Relaxed structures: BaNiGe

Films of BaNiGe with (001) faces were cut to different thicknesses. Each has the bulk's composition, and bare surfaces. Indices refer to the conventional cell of the ordered crystal (Cmce). The in-plane lattice was held at the bulk's, and all atoms relaxed.

BaNiGe (Cmce), relaxed in PBEsol:
{"group": "Cmce", "cell": {"a": 9.799, "b": 7.706, "c": 7.709}, "sites": [["Ba", "8d", 0.1915, 0, 0], ["Ge", "8f", 0, 0.177, 0.6778], ["Ni", "8f", 0, 0.1159, 0.3848]]}

BaNiGe (Cmce), relaxed in r2SCAN+rVV10:
{"group": "Cmce", "cell": {"a": 9.961, "b": 7.721, "c": 7.722}, "sites": [["Ba", "8d", 0.192, 0, 0], ["Ge", "8f", 0, 0.1766, 0.6771], ["Ni", "8f", 0, 0.1161, 0.3841]]}

The (001) surface of BaNiGe (Cmce), 3.9 Å film, relaxed in r2SCAN:
6
Lattice="6.3511 -0.068 0 -1.5634 6.1561 0 0 0 15.742" pbc="T T F"
Ge 4.051 5.151 6.458
Ni 0.618 0.786 7.101
Ba 3.941 1.827 7.871
Ba 0.846 4.261 7.871
Ni 4.17 5.302 8.641
Ge 0.737 0.937 9.284

The (001) surface of BaNiGe (Cmce), 3.9 Å film, relaxed in PBEsol:
6
Lattice="6.2333 -0.0002 0 -1.4696 6.0575 0 0 0 15.742" pbc="T T F"
Ge 4.064 5.168 6.401
Ni 0.639 0.813 7.142
Ba 3.896 1.838 7.871
Ba 0.868 4.219 7.871
Ni 4.124 5.245 8.6
Ge 0.7 0.89 9.341

The (001) surface of BaNiGe (Cmce), 3.9 Å film, relaxed in r2SCAN+rVV10:
6
Lattice="6.3016 -0.0444 0 -1.5288 6.1135 0 0 0 15.742" pbc="T T F"
Ge 4.043 5.141 6.448
Ni 0.62 0.788 7.109
Ba 3.916 1.832 7.871
Ba 0.857 4.237 7.871
Ni 4.153 5.281 8.633
Ge 0.73 0.928 9.294

The (001) surface of BaNiGe (Cmce), 7.7 Å film, relaxed in r2SCAN:
12
Lattice="6.3511 -0.068 0 -1.5634 6.1561 0 0 0 19.5966" pbc="T T F"
Ge 4.05 5.149 6.512
Ni 0.592 0.753 7.14
Ba 3.881 1.839 7.597
Ba 0.872 4.205 7.597
Ni 4.192 5.33 8.772
Ge 0.777 0.989 9.321
Ge 3.171 4.033 10.276
Ni 1.798 2.286 10.825
Ba 4.829 1.093 11.999
Ba -0.076 4.951 11.999
Ni 2.986 3.797 12.456
Ge 1.656 2.105 13.084

The (001) surface of BaNiGe (Cmce), 7.7 Å film, relaxed in PBEsol:
12
Lattice="6.2333 -0.0002 0 -1.4696 6.0575 0 0 0 19.5966" pbc="T T F"
Ge 4 5.086 6.516
Ni 0.579 0.736 7.127
Ba 3.843 1.847 7.653
Ba 0.889 4.17 7.653
Ni 4.185 5.322 8.771
Ge 0.795 1.01 9.318
Ge 3.176 4.039 10.279
Ni 1.804 2.293 10.826
Ba 4.741 1.141 11.943
Ba -0.008 4.876 11.943
Ni 2.961 3.765 12.47
Ge 1.618 2.057 13.081

The (001) surface of BaNiGe (Cmce), 7.7 Å film, relaxed in r2SCAN+rVV10:
12
Lattice="6.3016 -0.0444 0 -1.5288 6.1135 0 0 0 19.5966" pbc="T T F"
Ge 4.032 5.127 6.513
Ni 0.589 0.749 7.14
Ba 3.859 1.84 7.616
Ba 0.878 4.184 7.616
Ni 4.181 5.317 8.77
Ge 0.779 0.991 9.321
Ge 3.165 4.025 10.276
Ni 1.795 2.282 10.826
Ba 4.793 1.105 11.98
Ba -0.056 4.919 11.98
Ni 2.976 3.784 12.456
Ge 1.646 2.093 13.084

The (001) surface of BaNiGe (Cmce), 11.6 Å film, relaxed in r2SCAN:
18
Lattice="6.3511 -0.068 0 -1.5634 6.1561 0 0 0 23.4511" pbc="T T F"
Ge 4.052 5.153 6.59
Ni 0.609 0.775 7.082
Ba 3.925 1.87 7.584
Ba 0.893 4.255 7.584
Ni 4.256 5.412 8.849
Ge 0.894 1.137 9.228
Ge 3.21 4.081 10.317
Ni 1.843 2.344 10.869
Ba 4.829 1.129 11.726
Ba -0.042 4.959 11.726
Ni 2.944 3.744 12.582
Ge 1.578 2.007 13.134
Ge 3.894 4.952 14.223
Ni 0.532 0.676 14.602
Ba 3.895 1.833 15.867
Ba 0.863 4.218 15.867
Ni 4.179 5.313 16.369
Ge 0.736 0.935 16.861

The (001) surface of BaNiGe (Cmce), 11.6 Å film, relaxed in PBEsol:
18
Lattice="6.2333 -0.0002 0 -1.4696 6.0575 0 0 0 23.4511" pbc="T T F"
Ge 3.973 5.052 6.594
Ni 0.565 0.718 7.087
Ba 3.859 1.844 7.66
Ba 0.882 4.185 7.66
Ni 4.23 5.379 8.845
Ge 0.883 1.122 9.242
Ge 3.194 4.062 10.312
Ni 1.829 2.326 10.875
Ba 4.754 1.163 11.726
Ba 0.009 4.894 11.726
Ni 2.934 3.731 12.576
Ge 1.57 1.996 13.139
Ge 3.881 4.935 14.209
Ni 0.534 0.679 14.606
Ba 3.881 1.873 15.791
Ba 0.905 4.213 15.791
Ni 4.199 5.339 16.364
Ge 0.791 1.005 16.857

The (001) surface of BaNiGe (Cmce), 11.6 Å film, relaxed in r2SCAN+rVV10:
18
Lattice="6.3016 -0.0444 0 -1.5288 6.1135 0 0 0 23.4511" pbc="T T F"
Ge 4.03 5.125 6.59
Ni 0.601 0.765 7.088
Ba 3.899 1.867 7.615
Ba 0.895 4.229 7.615
Ni 4.241 5.393 8.847
Ge 0.889 1.13 9.236
Ge 3.201 4.071 10.317
Ni 1.837 2.335 10.871
Ba 4.793 1.142 11.726
Ba -0.02 4.927 11.726
Ni 2.936 3.734 12.58
Ge 1.572 1.998 13.134
Ge 3.884 4.939 14.216
Ni 0.531 0.676 14.604
Ba 3.878 1.84 15.836
Ba 0.874 4.202 15.836
Ni 4.172 5.304 16.363
Ge 0.743 0.944 16.861

The (001) surface of BaNiGe (Cmce), 15.4 Å film, relaxed in r2SCAN:
24
Lattice="6.3511 -0.068 0 -1.5634 6.1561 0 0 0 27.3057" pbc="T T F"
Ge 3.983 5.065 6.601
Ni 0.549 0.699 7.066
Ba 3.892 1.82 7.604
Ba 0.851 4.211 7.604
Ni 4.244 5.396 8.846
Ge 0.893 1.136 9.197
Ge 3.198 4.066 10.32
Ni 1.83 2.327 10.869
Ba 4.84 1.135 11.678
Ba -0.038 4.971 11.678
Ni 2.939 3.737 12.615
Ge 1.545 1.965 13.113
Ge 3.939 5.009 14.193
Ni 0.545 0.693 14.69
Ba 3.919 1.859 15.628
Ba 0.883 4.247 15.628
Ni 4.224 5.372 16.437
Ge 0.804 1.022 16.986
Ge 3.287 4.18 18.109
Ni 1.85 2.352 18.459
Ba 4.808 1.099 19.702
Ba -0.065 4.932 19.702
Ni 2.943 3.743 20.239
Ge 1.59 2.021 20.705

The (001) surface of BaNiGe (Cmce), 15.4 Å film, relaxed in PBEsol:
24
Lattice="6.2333 -0.0002 0 -1.4696 6.0575 0 0 0 27.3057" pbc="T T F"
Ge 3.951 5.024 6.611
Ni 0.548 0.696 7.082
Ba 3.844 1.826 7.668
Ba 0.868 4.166 7.668
Ni 4.227 5.375 8.855
Ge 0.884 1.124 9.231
Ge 3.188 4.054 10.322
Ni 1.824 2.319 10.882
Ba 4.765 1.174 11.697
Ba 0.018 4.908 11.697
Ni 2.928 3.723 12.61
Ge 1.538 1.955 13.12
Ge 3.92 4.984 14.186
Ni 0.546 0.694 14.696
Ba 3.869 1.879 15.608
Ba 0.914 4.203 15.608
Ni 4.206 5.348 16.424
Ge 0.806 1.025 16.984
Ge 3.266 4.153 18.075
Ni 1.845 2.347 18.451
Ba 4.72 1.137 19.637
Ba -0.007 4.855 19.637
Ni 2.929 3.725 20.223
Ge 1.569 1.995 20.694

The (001) surface of BaNiGe (Cmce), 15.4 Å film, relaxed in r2SCAN+rVV10:
24
Lattice="6.3016 -0.0444 0 -1.5288 6.1135 0 0 0 27.3057" pbc="T T F"
Ge 3.97 5.049 6.605
Ni 0.55 0.7 7.078
Ba 3.87 1.823 7.637
Ba 0.859 4.191 7.637
Ni 4.231 5.379 8.849
Ge 0.886 1.127 9.213
Ge 3.191 4.057 10.324
Ni 1.825 2.32 10.876
Ba 4.802 1.148 11.689
Ba -0.016 4.937 11.689
Ni 2.93 3.726 12.615
Ge 1.539 1.957 13.115
Ge 3.925 4.992 14.191
Ni 0.544 0.691 14.691
Ba 3.899 1.858 15.617
Ba 0.887 4.227 15.617
Ni 4.211 5.355 16.43
Ge 0.804 1.022 16.981
Ge 3.273 4.162 18.093
Ni 1.844 2.345 18.457
Ba 4.774 1.112 19.668
Ba -0.045 4.902 19.668
Ni 2.937 3.734 20.228
Ge 1.584 2.014 20.701
